Relaxed point defects in Mg2GeO4 (Pnma)

Each is one defect in a periodic cell, named by the atoms that it adds and removes. Nearby atoms may have rearranged, and its site needn't be the most stable one. Unless it was free, the lattice is the bulk crystal's, which may come from another functional.

F in place of one O atom (FGe16Mg32O63, charge -1), relaxed in r2SCAN:
112
Lattice="0 -6.0233 -9.8262 0 6.0233 -9.8262 10.2929 -6.0233 0" pbc="T T T"
O 1.74 -0.239 -18.315
Ge 0.963 -1.587 -17.482
Mg 5.168 -3.002 -17.185
Ge 9.327 -4.511 -16.887
O 6.121 -1.502 -16.178
O 0.645 1.507 -16.08
O 8.606 -5.907 -16.03
O 8.583 -3.145 -16.018
O 5.781 -4.511 -15.858
O 3.462 -3.109 -15.894
O 3.458 0.11 -15.893
O 0.936 -1.515 -15.732
Ge 4.171 -4.503 -15.042
Mg 2.836 -1.505 -14.767
Mg 10.271 -9.028 -14.722
Mg 7.472 -4.506 -14.699
Mg 0.008 0.009 -14.735
Ge 6.135 -1.495 -14.429
O 9.362 -4.51 -13.714
O 6.839 -6.121 -13.569
O 6.849 -2.887 -13.57
O 4.527 -1.494 -13.609
O 9.664 -7.52 -13.394
O 1.697 -2.895 -13.445
O 1.705 -0.12 -13.431
O 4.198 -4.503 -13.292
Ge 0.981 -1.512 -12.579
Mg 2.291 -4.512 -12.317
Mg 5.15 -3.001 -12.273
Mg 5.16 0.016 -12.278
Mg 2.308 1.51 -12.307
Mg 7.975 -7.534 -12.237
Mg 5.124 -6.001 -12.25
Mg 7.98 -1.528 -12.223
Ge 9.326 -4.548 -11.96
O 6.082 -7.516 -11.258
O 6.099 -1.494 -11.26
O 0.57 -4.575 -11.246
O 8.569 -9.167 -11.127
O 8.591 -5.931 -11.112
O 8.591 -3.155 -11.117
O 8.541 0.1 -11.104
O 0.632 1.477 -11.141
O 3.411 -5.859 -10.966
O 3.491 -3.038 -11.007
O 3.465 0.157 -11.003
O 5.779 1.528 -10.952
O 3.453 2.928 -10.973
O 5.743 -4.506 -10.93
O 0.97 -1.537 -10.83
O 0.947 4.503 -10.828
Ge 4.112 -4.452 -10.118
Ge 4.176 1.538 -10.125
Mg 2.842 -1.388 -9.875
Mg 2.835 -7.51 -9.833
Mg 0.053 -6.017 -9.812
Mg 7.447 -4.518 -9.787
Mg 0.005 -3.055 -9.838
Mg 7.46 1.495 -9.78
Mg 0.006 2.982 -9.824
Mg 0.019 -0.051 -9.733
Ge 6.143 -7.53 -9.507
Ge 6.124 -1.502 -9.51
F 1.745 -3.826 -9.169
O 9.333 -10.58 -8.809
O 9.324 -4.525 -8.803
O 6.859 -8.928 -8.665
O 4.538 -7.524 -8.688
O 6.879 -6.148 -8.663
O 6.841 -2.89 -8.657
O 4.515 -1.494 -8.698
O 6.839 -0.114 -8.651
O 1.685 -0.033 -8.566
O 9.787 -7.626 -8.477
O 9.661 -1.532 -8.493
O 1.679 3.061 -8.522
O 4.238 -4.513 -8.37
O 4.227 1.52 -8.379
Ge 1.249 -1.638 -7.64
Mg 8.087 -7.535 -7.354
Mg 5.185 -6.015 -7.367
Mg 2.317 -4.598 -7.442
Mg 5.135 -2.999 -7.357
Mg 5.144 0.009 -7.363
Mg 2.294 1.465 -7.408
Mg 7.982 -1.5 -7.328
Ge 9.321 -4.515 -7.055
O 6.084 -1.494 -6.343
O 8.568 -5.887 -6.209
O 8.586 -3.116 -6.212
O 0.62 1.55 -6.214
O 3.449 -3.129 -6.055
O 3.456 0.129 -6.067
O 5.775 -4.51 -6.039
O 0.891 -1.412 -5.852
Ge 4.169 -4.517 -5.215
Mg 2.785 -1.486 -4.959
Mg 10.274 -6.004 -4.904
Mg 7.449 -4.504 -4.893
Mg 0.01 -2.966 -4.927
Ge 6.104 -1.482 -4.591
O 9.297 -4.509 -3.913
O 6.828 -2.88 -3.753
O 4.499 -1.485 -3.772
O 6.842 -6.122 -3.75
O 1.689 -2.898 -3.59
O 1.711 -0.106 -3.589
O 9.649 -7.508 -3.541
O 4.204 -4.509 -3.465
Ge 0.975 -1.494 -2.754
Mg 5.136 -2.994 -2.454
Ge 9.25 -4.551 -2.164

F in place of one O atom (FGe16Mg32O63, atomic moments summing to 0.8 μB), relaxed in r2SCAN:
112
Lattice="0 -6.0233 -9.8262 0 6.0233 -9.8262 10.2929 -6.0233 0" pbc="T T T"
Mg 10.287 -6.013 -19.63
Ge 0.969 -1.501 -17.509
Mg 5.147 -3.01 -17.202
Ge 8.421 -4.518 -17.14
O 6.103 -1.511 -16.187
O 8.642 -5.932 -16.021
O 8.646 -3.104 -16.022
O 3.456 -3.128 -15.904
O 3.459 0.11 -15.908
O 5.788 -4.519 -15.846
O 0.948 -1.492 -15.76
F 0.844 1.505 -15.85
Ge 4.168 -4.519 -15.046
Mg 10.269 -6.005 -14.787
Mg 10.268 -3.032 -14.785
Mg 2.833 -1.502 -14.777
Mg 0.009 -3.007 -14.743
Mg 7.467 -4.519 -14.601
Ge 6.126 -1.51 -14.436
O 9.356 -4.519 -13.721
O 6.842 -6.145 -13.562
O 6.841 -2.893 -13.562
O 4.519 -1.51 -13.618
O 9.662 -7.524 -13.426
O 1.697 -2.895 -13.447
O 1.7 -0.116 -13.447
O 4.196 -4.52 -13.296
Ge 0.971 -1.5 -12.599
Mg 7.986 -7.531 -12.257
Mg 5.139 -6.028 -12.283
Mg 2.31 -4.519 -12.324
Mg 5.139 -3.011 -12.283
Mg 7.985 -1.507 -12.256
Mg 5.138 -0.005 -12.295
Mg 2.309 1.504 -12.335
Ge 9.334 -4.519 -11.971
O 6.092 -7.53 -11.276
O 6.091 -1.509 -11.276
O 8.592 -9.158 -11.151
O 0.641 -4.519 -11.154
O 8.591 0.12 -11.151
O 8.601 -5.909 -11.129
O 8.602 -3.129 -11.129
O 0.642 1.504 -11.149
O 3.45 -5.912 -10.985
O 5.778 -4.52 -10.959
O 3.451 -3.127 -10.985
O 3.444 0.11 -10.989
O 5.759 1.503 -10.988
O 3.445 2.898 -10.989
O 0.942 -1.516 -10.847
O 0.941 4.525 -10.846
Ge 4.171 -4.52 -10.139
Ge 4.163 1.504 -10.145
Mg 2.833 -7.528 -9.862
Mg 2.833 -1.51 -9.862
Mg 7.454 1.504 -9.916
Mg 10.287 -9.047 -9.804
Mg 7.467 -4.519 -9.799
Mg 0.009 -0.004 -9.831
Mg 0.008 3.012 -9.831
Ge 6.128 -7.514 -9.528
Ge 6.128 -1.523 -9.527
O 9.394 -10.542 -8.815
O 9.355 -4.519 -8.814
O 6.856 -8.92 -8.702
O 4.527 -7.529 -8.699
O 6.853 -6.133 -8.666
O 6.852 -2.906 -8.666
O 4.526 -1.507 -8.699
O 6.857 -0.118 -8.703
O 9.663 -7.508 -8.51
O 1.701 -6.132 -8.514
O 1.7 -2.905 -8.513
O 9.663 -1.529 -8.51
O 1.707 -0.124 -8.529
O 1.706 3.133 -8.529
O 4.205 -4.519 -8.39
O 4.211 1.505 -8.394
Ge 0.969 -1.512 -7.683
Mg 5.15 -6.024 -7.372
Mg 2.319 -4.52 -7.414
Mg 5.15 -3.012 -7.372
Mg 5.146 -0.002 -7.377
Mg 2.318 1.504 -7.413
Mg 8.002 -7.489 -7.321
Mg 8.002 -1.548 -7.321
Ge 9.333 -4.519 -7.065
O 6.102 -1.501 -6.361
O 8.605 -5.901 -6.208
O 8.606 -3.136 -6.208
O 0.643 1.504 -6.245
O 3.46 -3.124 -6.081
O 3.455 0.114 -6.078
O 5.782 -4.519 -6.05
O 0.947 -1.521 -5.934
Ge 4.174 -4.519 -5.231
Mg 2.832 -1.513 -4.951
Mg 7.466 -4.519 -4.883
Mg 0.008 -0.007 -4.917
Ge 6.126 -1.504 -4.61
O 9.362 -4.519 -3.91
O 6.846 -6.14 -3.765
O 6.844 -2.898 -3.766
O 4.519 -1.504 -3.792
O 9.662 -7.536 -3.599
O 1.698 -2.899 -3.62
O 1.698 -0.121 -3.62
O 4.197 -4.52 -3.483
Ge 0.971 -1.514 -2.772
Mg 5.138 -3.01 -2.47
Ge 9.343 -4.519 -2.163

F in place of one O atom (FGe40Mg80O159, charge +1), relaxed in r2SCAN:
280
Lattice="-10.2929 -6.0233 9.8262 10.2929 -6.0233 9.8262 0 6.0233 14.7394" pbc="T T T"
O 0.912 -1.472 3.898
Mg 2.827 -1.506 4.876
Mg -0.076 -0.068 4.982
O -3.454 -2.906 6.073
O 1.698 -2.893 6.205
O 1.655 -0.105 6.205
O -0.645 -1.536 6.257
Ge 0.974 -1.515 7.068
Mg -5.152 -3.016 7.368
Mg 5.13 -3.008 7.367
Mg -2.328 -1.524 7.422
Ge -0.984 -4.521 7.684
Ge -0.976 1.507 7.685
O -4.211 -1.511 8.391
O 0.625 -4.515 8.499
O -1.704 -3.13 8.536
O -1.702 0.115 8.518
O 0.625 1.506 8.501
O -4.512 -4.522 8.684
O 5.755 -4.515 8.689
O 3.434 -3.122 8.668
O 3.439 0.111 8.664
O 0.941 -1.506 8.813
Ge -6.112 -4.522 9.502
Ge 4.151 -4.516 9.515
Mg -0.001 -6.023 9.829
Mg 7.427 -4.517 9.807
Mg -0.004 -3.016 9.832
Mg 2.83 -1.505 9.798
Mg -0.004 -0.002 9.834
Mg -0.004 3.014 9.833
Mg -2.832 -4.52 9.864
Ge -4.175 -1.508 10.141
O -0.947 -4.519 10.848
O -0.953 1.507 10.841
O -3.45 -6.136 10.986
O 6.86 -6.127 10.993
O -3.451 -2.9 10.986
O 6.86 -2.908 10.993
O -5.782 -1.513 10.963
O 4.522 -1.515 10.957
O -3.454 -0.115 10.985
O 1.701 -6.137 11.126
O 1.697 -2.898 11.125
O 1.696 -0.115 11.125
O -8.627 -6.11 11.152
O -0.632 -1.506 11.154
O -6.067 -4.518 11.254
O 4.203 -4.516 11.266
Ge 0.974 -1.507 11.973
Mg -7.887 -4.517 12.182
Mg 2.306 -4.517 12.248
Mg 2.309 1.502 12.249
Mg -2.314 -7.526 12.32
Mg -5.135 -6.026 12.284
Mg 5.14 -6.024 12.285
Mg -5.136 -3.01 12.286
Mg 5.141 -3.01 12.285
Mg -2.314 -1.507 12.32
Mg 5.139 -0.001 12.281
Ge 9.1 -4.516 12.53
Ge -0.982 -4.517 12.598
Ge -0.984 1.507 12.593
O -4.208 -7.526 13.305
O 6.101 -7.525 13.301
O -4.208 -1.507 13.303
O 6.102 -1.509 13.302
O -1.705 -5.908 13.447
O 8.618 -5.917 13.449
F -9.703 -4.52 13.391
O 0.626 -4.517 13.416
O -1.705 -3.125 13.445
O 8.625 -3.112 13.447
O -1.706 0.116 13.443
O 0.623 1.506 13.411
O -1.703 2.901 13.442
O -6.879 -5.895 13.567
O 3.454 -5.909 13.581
O -4.532 -4.518 13.615
O 5.79 -4.518 13.616
O -6.88 -3.142 13.568
O 3.454 -3.125 13.581
O 3.448 0.109 13.58
O 0.946 -7.527 13.726
O 0.943 -1.507 13.723
O 0.95 4.515 13.726
Ge -6.135 -4.519 14.43
Ge 4.169 -4.517 14.429
Ge 4.167 1.503 14.428
Mg -0.001 -9.03 14.742
Mg 2.831 -7.529 14.705
Mg -0.003 -6.022 14.742
Mg -0.004 -3.011 14.741
Mg -7.465 -1.504 14.703
Mg 2.827 -1.505 14.706
Mg -0.006 -0.002 14.738
Mg -0.004 3.007 14.733
Mg 0.001 6.009 14.72
Mg -2.835 -4.517 14.778
Mg -2.84 1.502 14.773
Mg 7.402 -4.519 14.86
Ge -4.173 -7.526 15.054
Ge 6.117 -7.542 15.051
Ge -4.173 -1.508 15.054
Ge 6.116 -1.49 15.053
O 9.341 -4.516 15.742
O -0.948 -4.517 15.76
O -0.949 1.51 15.759
O -3.457 -8.918 15.905
O -5.786 -7.519 15.866
O 4.516 -7.53 15.871
O 6.848 -6.153 15.906
O -3.454 -6.134 15.903
O -3.455 -2.901 15.9
O 6.848 -2.88 15.905
O -5.785 -1.513 15.865
O 4.514 -1.5 15.872
O -3.453 -0.115 15.901
O -3.449 3.13 15.898
O 1.698 -8.922 16.043
O 1.702 -6.135 16.039
O -8.638 -2.906 16.032
O 1.698 -2.898 16.037
O 1.693 -0.113 16.036
O 1.693 3.136 16.043
O -0.629 -7.527 16.073
O -0.633 -1.505 16.067
O -0.643 4.527 16.063
O -6.112 -4.519 16.177
O 4.21 -4.516 16.177
O 4.194 1.509 16.178
Ge 0.979 -7.526 16.887
Ge 0.975 -1.507 16.885
Ge 0.96 4.517 16.886
Mg -2.315 -7.525 17.231
Mg -5.15 -6.023 17.199
Mg 5.138 -6.027 17.204
Mg -7.988 -4.518 17.167
Mg 2.31 -4.514 17.163
Mg -5.15 -3.013 17.197
Mg 5.138 -3.003 17.204
Mg -2.315 -1.51 17.234
Mg 7.965 -1.484 17.25
Mg -5.152 -0.002 17.197
Mg 5.136 0.008 17.204
Mg 2.309 1.5 17.159
Mg -2.328 4.459 17.212
Ge -0.975 -10.538 17.505
Ge -0.982 -4.518 17.509
Ge -0.977 1.497 17.508
O -4.205 -7.536 18.217
O -4.206 -1.508 18.213
O 6.084 -1.498 18.218
O 0.626 -10.54 18.339
O 0.626 -4.518 18.328
O 8.593 -3.122 18.344
O 0.629 1.507 18.328
O -1.701 -9.15 18.359
O -1.701 -5.911 18.359
O -1.704 -3.128 18.359
O -1.7 0.111 18.358
O -1.696 2.894 18.357
O 3.445 -9.15 18.502
O 3.445 -5.908 18.496
O -4.526 -4.52 18.521
O 5.774 -4.515 18.52
O -6.855 -3.127 18.488
O 3.446 -3.122 18.494
O -6.851 0.114 18.493
O 3.439 0.118 18.495
O -4.521 1.507 18.522
O 5.764 1.514 18.527
O 3.432 2.904 18.491
O 0.951 -7.528 18.64
O -9.35 -1.505 18.642
O 0.942 -1.507 18.634
Ge -6.133 -4.519 19.339
Ge 4.167 -4.514 19.341
Ge -6.127 1.504 19.342
Ge 4.156 1.512 19.341
Mg 0.001 -9.02 19.634
Mg 2.838 -7.523 19.615
Mg -0.002 -6.019 19.648
Mg -7.458 -1.506 19.621
Mg 2.829 -1.505 19.619
Mg -2.839 -4.517 19.685
Mg 7.45 -4.516 19.693
Mg -0.003 -3.011 19.653
Mg -0.003 -0.008 19.657
Mg -2.838 1.495 19.691
Mg 0.002 2.991 19.657
Ge -4.168 -7.537 19.964
Ge -4.17 -1.512 19.962
Ge 6.117 -1.5 19.968
O -0.952 -10.541 20.659
O -0.947 -4.523 20.674
O -0.948 1.499 20.673
O -3.448 -6.143 20.812
O -3.45 -2.903 20.813
O 6.84 -2.894 20.812
O -5.777 -1.511 20.781
O 4.511 -1.505 20.787
O -3.449 -0.12 20.811
O 6.838 -0.109 20.817
O 1.664 -8.949 20.98
O -0.642 -7.537 20.977
O 1.696 -6.149 20.958
O -8.597 -2.9 20.951
O 1.695 -2.901 20.95
O -0.632 -1.511 20.982
O 9.661 -1.504 20.984
O -8.596 -0.113 20.955
O 1.694 -0.116 20.951
O -6.097 -4.521 21.088
O 4.198 -4.518 21.092
O -6.097 1.503 21.093
O 4.188 1.51 21.091
Ge 0.96 -7.529 21.801
Ge -9.316 -1.508 21.799
Ge 0.975 -1.509 21.8
Mg -2.326 -7.469 22.127
Mg 5.142 -6.023 22.111
Mg 2.312 -4.512 22.074
Mg -5.149 -3.016 22.108
Mg 5.142 -3.011 22.113
Mg -2.315 -1.505 22.146
Mg 7.976 -1.505 22.143
Mg -5.147 -0.007 22.101
Mg 5.131 0.002 22.107
Mg 2.304 1.5 22.072
Ge -0.975 -4.508 22.423
O -4.207 -1.509 23.128
O 6.09 -1.497 23.13
O 0.631 -4.518 23.243
O -1.694 -5.905 23.273
O -1.7 -3.123 23.274
O -1.701 0.11 23.272
O 8.591 0.119 23.27
O 3.436 -5.912 23.406
O -4.519 -4.524 23.435
O 5.769 -4.52 23.437
O -6.848 -3.129 23.407
O 3.445 -3.125 23.41
O -6.848 0.11 23.411
O 3.437 0.114 23.408
O 0.914 -7.561 23.553
O 0.944 -1.506 23.55
Ge 4.162 -4.52 24.255
Mg -7.454 -1.514 24.527
Mg 2.83 -1.507 24.533
Mg -0.077 -8.964 24.636
Mg 0.004 -6.001 24.573
Mg -2.837 -4.509 24.605
Mg -0.001 -3.004 24.572
Ge -4.172 -1.505 24.878
Ge 6.124 -1.497 24.878
O -0.948 -4.509 25.589
O -3.455 -6.127 25.73
O -3.455 -2.896 25.729
O -5.781 -1.498 25.699
O 4.521 -1.497 25.698
O -0.644 -7.496 25.912
O 1.701 -6.14 25.861
O 1.698 -2.896 25.867
O -0.629 -1.503 25.897
O 4.196 -4.519 26.005
Ge 0.976 -7.518 26.722
Ge 0.977 -1.504 26.715
Mg 2.311 -4.512 26.99
Mg -5.153 -3.008 27.023
Mg 5.139 -3.013 27.021
Ge -0.984 -4.511 27.34
O -1.706 -5.901 28.191
O 0.626 -4.517 28.154
O -1.703 -3.119 28.188
O 3.449 -3.123 28.322
Mg -0.004 -6.019 29.485
Mg -2.843 -4.512 29.517
O -0.949 -4.513 30.498
Mg 2.31 -4.518 31.902

F in place of one O atom (FGe16Mg32O63, atomic moments summing to 0.8 μB), relaxed in HSE06:
112
Lattice="0 -6.0233 -9.8262 0 6.0233 -9.8262 10.2929 -6.0233 0" pbc="T T T"
Mg 10.286 -6.014 -19.633
Ge 0.968 -1.504 -17.514
Mg 5.147 -3.011 -17.203
Ge 8.431 -4.519 -17.138
O 6.103 -1.513 -16.177
O 8.649 -5.928 -16.028
O 8.651 -3.109 -16.029
O 3.459 -3.13 -15.898
O 3.464 0.113 -15.901
O 5.787 -4.519 -15.842
O 0.947 -1.493 -15.77
F 0.847 1.504 -15.846
Ge 4.171 -4.518 -15.052
Mg 10.268 -6.008 -14.783
Mg 10.268 -3.03 -14.783
Mg 2.83 -1.502 -14.777
Mg 0.009 -3.008 -14.742
Mg 7.466 -4.52 -14.596
Ge 6.125 -1.51 -14.431
O 9.355 -4.519 -13.711
O 6.837 -6.15 -13.568
O 6.838 -2.889 -13.569
O 4.523 -1.51 -13.623
O 9.666 -7.526 -13.42
O 1.695 -2.893 -13.441
O 1.697 -0.119 -13.44
O 4.196 -4.519 -13.307
Ge 0.971 -1.502 -12.604
Mg 7.984 -7.529 -12.257
Mg 5.138 -6.027 -12.283
Mg 2.311 -4.519 -12.322
Mg 5.138 -3.01 -12.283
Mg 7.984 -1.508 -12.257
Mg 5.138 -0.006 -12.295
Mg 2.31 1.504 -12.333
Ge 9.334 -4.518 -11.966
O 6.091 -7.527 -11.266
O 6.091 -1.51 -11.266
O 8.595 -9.158 -11.159
O 0.635 -4.519 -11.16
O 8.595 0.121 -11.159
O 0.637 1.504 -11.153
O 8.604 -5.905 -11.134
O 8.605 -3.132 -11.134
O 3.453 -5.909 -10.978
O 5.773 -4.519 -10.955
O 3.453 -3.129 -10.978
O 3.448 0.113 -10.982
O 5.755 1.504 -10.986
O 3.448 2.896 -10.983
O 0.942 -1.515 -10.856
O 0.942 4.524 -10.857
Ge 4.165 1.505 -10.15
Ge 4.172 -4.519 -10.143
Mg 2.831 -7.529 -9.86
Mg 2.831 -1.509 -9.86
Mg 7.455 1.504 -9.921
Mg 10.286 -9.048 -9.807
Mg 7.468 -4.519 -9.798
Mg 0.009 -0.005 -9.83
Mg 0.009 3.013 -9.83
Ge 6.127 -7.517 -9.522
Ge 6.127 -1.522 -9.522
O 9.39 -10.543 -8.814
O 9.356 -4.519 -8.805
O 6.854 -8.919 -8.708
O 4.53 -7.527 -8.703
O 6.847 -6.135 -8.673
O 6.847 -2.903 -8.673
O 4.53 -1.509 -8.703
O 6.854 -0.119 -8.708
O 9.666 -7.51 -8.506
O 1.694 -6.134 -8.506
O 1.694 -2.905 -8.507
O 9.666 -1.528 -8.506
O 1.703 -0.127 -8.523
O 1.704 3.134 -8.524
O 4.205 -4.519 -8.399
O 4.212 1.504 -8.404
Ge 0.968 -1.512 -7.688
Mg 5.151 -6.024 -7.372
Mg 2.323 -4.519 -7.414
Mg 5.15 -3.013 -7.372
Mg 5.147 -0.003 -7.377
Mg 2.32 1.504 -7.412
Mg 8 -7.489 -7.323
Mg 8 -1.548 -7.323
Ge 9.334 -4.518 -7.061
O 6.103 -1.501 -6.351
O 8.609 -5.898 -6.214
O 8.608 -3.139 -6.214
O 0.638 1.505 -6.249
O 3.463 -3.127 -6.075
O 3.459 0.117 -6.071
O 5.778 -4.519 -6.045
O 0.947 -1.521 -5.944
Ge 4.175 -4.518 -5.236
Mg 2.83 -1.512 -4.951
Mg 7.466 -4.519 -4.882
Mg 0.009 -0.007 -4.916
Ge 6.124 -1.505 -4.605
O 9.361 -4.519 -3.901
O 6.841 -6.143 -3.771
O 6.841 -2.895 -3.771
O 4.522 -1.504 -3.796
O 9.666 -7.536 -3.594
O 1.696 -2.896 -3.613
O 1.695 -0.122 -3.615
O 4.197 -4.519 -3.492
Ge 0.971 -1.513 -2.778
Mg 5.138 -3.009 -2.469
Ge 9.341 -4.519 -2.158

F in place of one O atom (FGe16Mg32O63, charge -1), relaxed in HSE06:
112
Lattice="0 -6.0233 -9.8262 0 6.0233 -9.8262 10.2929 -6.0233 0" pbc="T T T"
Ge 0.962 -1.48 -17.515
Mg 5.132 -3 -17.214
Ge 9.609 -4.522 -17.002
O 6.099 -1.513 -16.186
O 8.675 -5.864 -16.046
O 8.691 -3.164 -16.05
O 5.768 -4.51 -15.894
O 3.447 -3.121 -15.896
O 3.498 0.096 -15.906
O 0.955 -1.486 -15.766
F 1.285 1.514 -15.256
Ge 4.179 -4.508 -15.064
Mg 7.551 -4.513 -14.842
Mg 2.83 -1.496 -14.766
Mg 0.017 0.01 -14.708
Mg 0.012 3.016 -14.709
Ge 6.124 -1.515 -14.442
O 9.364 -4.512 -13.697
O 6.852 -6.12 -13.611
O 6.854 -2.899 -13.612
O 4.525 -1.519 -13.622
O 9.672 -7.53 -13.411
O 1.676 -2.928 -13.448
O 1.739 -0.187 -13.366
O 4.2 -4.51 -13.32
Ge 0.969 -1.553 -12.576
Mg 7.97 -7.509 -12.277
Mg 5.152 -6.005 -12.298
Mg 2.303 -4.511 -12.322
Mg 5.151 -3.015 -12.298
Mg 7.97 -1.513 -12.276
Mg 5.131 -0.001 -12.299
Mg 2.292 1.513 -12.347
Ge 9.31 -4.511 -11.962
O 6.078 -7.512 -11.27
O 6.078 -1.508 -11.27
O 8.566 -9.127 -11.2
O 0.598 -4.512 -11.186
O 8.565 0.105 -11.201
O 8.587 -5.901 -11.131
O 8.587 -3.122 -11.129
O 0.619 1.512 -11.149
O 3.442 -5.895 -10.993
O 5.757 -4.509 -10.958
O 3.44 -3.124 -10.992
O 3.44 0.118 -10.978
O 5.746 1.514 -10.976
O 3.439 2.909 -10.978
O 0.92 -1.532 -10.833
O 0.92 4.556 -10.832
Ge 4.15 1.514 -10.152
Ge 4.154 -4.509 -10.141
Mg 2.816 -7.508 -9.858
Mg 2.815 -1.508 -9.857
Mg 10.224 -9.053 -9.829
Mg 10.284 -6.027 -9.825
Mg 7.449 -4.509 -9.796
Mg 10.287 -2.999 -9.825
Mg 10.221 0.028 -9.831
Mg 7.407 1.514 -9.799
Ge 6.107 -7.504 -9.523
Ge 6.107 -1.515 -9.523
O 9.179 -10.534 -8.947
O 9.34 -4.512 -8.811
O 6.807 -8.899 -8.691
O 4.506 -7.511 -8.71
O 6.825 -6.119 -8.688
O 6.829 -2.898 -8.686
O 4.505 -1.511 -8.71
O 6.804 -0.119 -8.691
O 9.658 -7.52 -8.507
O 1.716 -6.138 -8.529
O 1.707 -2.893 -8.525
O 9.658 -1.5 -8.507
O 1.682 -0.123 -8.518
O 1.677 3.139 -8.516
O 4.185 -4.51 -8.399
O 4.182 1.513 -8.407
Ge 0.961 -1.523 -7.688
Mg 5.154 -6.013 -7.377
Mg 2.254 -4.516 -7.354
Mg 5.151 -3.006 -7.377
Mg 5.134 0.005 -7.387
Mg 2.297 1.509 -7.406
Mg 8.004 -7.612 -7.312
Mg 8 -1.419 -7.313
Ge 9.299 -4.514 -7.067
O 6.096 -1.485 -6.359
O 0.609 1.51 -6.256
O 8.59 -5.91 -6.234
O 8.59 -3.117 -6.235
O 3.499 -3.091 -6.08
O 3.445 0.128 -6.07
O 5.774 -4.51 -6.05
O 0.955 -1.512 -5.94
Ge 4.161 -4.509 -5.247
Mg 10.283 -6.019 -4.927
Mg 7.449 -4.511 -4.892
Mg 10.281 -3.002 -4.928
Mg 2.829 -1.502 -4.94
Ge 6.123 -1.482 -4.615
O 9.327 -4.511 -3.916
O 6.823 -6.138 -3.781
O 6.824 -2.883 -3.782
O 4.524 -1.477 -3.795
O 9.672 -7.516 -3.584
O 1.675 -0.072 -3.621
O 4.188 -4.511 -3.498
O 1.741 -2.812 -3.538
Ge 0.969 -1.447 -2.749
Mg 5.129 -2.995 -2.473
Ge 9.287 -4.511 -2.168

Sn in place of one Mg atom (Ge16Mg31O64Sn), loosely relaxed in r2SCAN:
112
Lattice="0 -6.0233 -9.8262 0 6.0233 -9.8262 10.2929 -6.0233 0" pbc="T T T"
O 1.666 -0.292 -18.477
Ge 0.934 -1.609 -17.524
Mg 5.144 -3.014 -17.19
Ge 9.178 -4.52 -16.88
O 6.116 -1.529 -16.175
O 8.506 -5.93 -16.034
O 8.506 -3.11 -16.035
O 0.443 1.503 -15.972
O 5.753 -4.52 -15.861
O 3.431 -3.129 -15.898
O 0.942 -1.497 -15.776
O 3.665 0.025 -15.777
Ge 4.148 -4.52 -15.046
Mg 10.211 -6.047 -14.733
Mg 7.407 -4.521 -14.675
Mg 10.211 -2.993 -14.733
Mg 2.845 -1.523 -14.746
Ge 6.114 -1.505 -14.427
O 9.289 -4.521 -13.723
O 6.845 -6.152 -13.572
O 6.845 -2.89 -13.572
O 4.523 -1.53 -13.577
O 1.68 -0.114 -13.471
O 9.648 -7.545 -13.425
O 1.694 -2.898 -13.44
O 4.192 -4.521 -13.298
Ge 0.965 -1.496 -12.609
Mg 7.97 -7.531 -12.25
Mg 5.163 -6.027 -12.293
Mg 2.313 -4.52 -12.301
Mg 5.163 -3.014 -12.293
Mg 7.97 -1.509 -12.251
Mg 5.147 -0.008 -12.267
Mg 2.305 1.503 -12.347
Ge 9.286 -4.52 -11.979
O 6.097 -7.537 -11.263
O 6.097 -1.503 -11.263
O 0.613 1.503 -11.186
O 8.584 -9.154 -11.127
O 8.584 -5.916 -11.124
O 0.622 -4.521 -11.137
O 8.585 -3.124 -11.125
O 8.582 0.114 -11.127
O 3.472 -5.908 -10.983
O 5.827 -4.52 -11.022
O 3.473 -3.132 -10.983
O 3.438 0.116 -10.99
O 3.44 2.891 -10.991
O 0.926 -1.485 -10.867
O 5.765 1.503 -10.945
O 0.926 4.492 -10.867
Ge 4.243 -4.52 -10.171
Ge 4.156 1.503 -10.133
Mg 2.841 -7.551 -9.888
Mg 10.278 -6.004 -9.856
Mg 10.278 -3.035 -9.856
Mg 2.841 -1.489 -9.887
Mg 10.253 -9.002 -9.842
Mg 7.456 -4.52 -9.787
Mg 10.251 -0.038 -9.842
Mg 7.445 1.503 -9.803
Ge 6.13 -7.547 -9.516
Ge 6.13 -1.492 -9.516
O 9.35 -10.544 -8.798
O 9.331 -4.52 -8.815
O 6.845 -8.941 -8.666
O 4.526 -7.535 -8.694
O 6.884 -6.169 -8.673
O 6.883 -2.87 -8.673
O 1.667 -2.725 -8.65
O 4.526 -1.503 -8.693
O 6.846 -0.099 -8.666
O 9.627 -7.495 -8.511
O 9.625 -1.545 -8.512
O 1.664 -0.033 -8.549
O 1.661 3.038 -8.548
O 4.474 -4.519 -8.445
O 4.199 1.504 -8.383
Ge 0.936 -1.407 -7.697
Mg 5.244 -6.034 -7.357
Sn 2.261 -4.519 -7.428
Mg 5.244 -3.005 -7.358
Mg 5.144 -0.001 -7.365
Mg 2.319 1.503 -7.398
Mg 7.97 -7.516 -7.336
Mg 7.97 -1.523 -7.336
Ge 9.319 -4.52 -7.066
O 6.114 -1.486 -6.349
O 8.614 -5.913 -6.207
O 8.615 -3.126 -6.207
O 0.632 1.503 -6.236
O 5.88 -4.52 -6.055
O 3.43 0.112 -6.072
O 3.662 -3.043 -5.951
O 0.943 -1.52 -5.949
Ge 4.302 -4.52 -5.185
Mg 7.499 -4.52 -4.86
Mg 2.845 -1.494 -4.919
Mg 0.011 0.003 -4.914
Mg 0.01 3.003 -4.914
Ge 6.114 -1.514 -4.601
O 9.36 -4.521 -3.891
O 6.838 -6.135 -3.754
O 6.837 -2.907 -3.754
O 4.523 -1.487 -3.751
O 9.648 -7.518 -3.599
O 1.678 -2.904 -3.645
O 1.695 -0.12 -3.615
O 4.225 -4.521 -3.438
Ge 0.965 -1.52 -2.783
Mg 5.148 -3.01 -2.442
Ge 9.318 -4.52 -2.143
